Relaxed structures from a DFT study of gaseous ScS; name: scandium monosulfide

They can include metastable forms and fragments. An ion may have rearranged or come apart. Learned potentials proposed many of the starting structures.

The neutral form of ScS (1 S and 1 Sc atoms, doublet), relaxed in ωB97X-D3(BJ):
2
pbc="F F F"
Sc 0.656 0.815 0.131
S -0.656 -0.815 -0.131

The cation of ScS (1 S and 1 Sc atoms, charge +1, singlet), relaxed in ωB97X-D3(BJ):
2
pbc="F F F"
Sc 0.616 0.813 0.117
S -0.616 -0.813 -0.117

The anion of ScS (1 S and 1 Sc atoms, charge -1, singlet), relaxed in ωB97X-D3(BJ):
2
pbc="F F F"
Sc 0.651 0.86 0.124
S -0.651 -0.86 -0.124
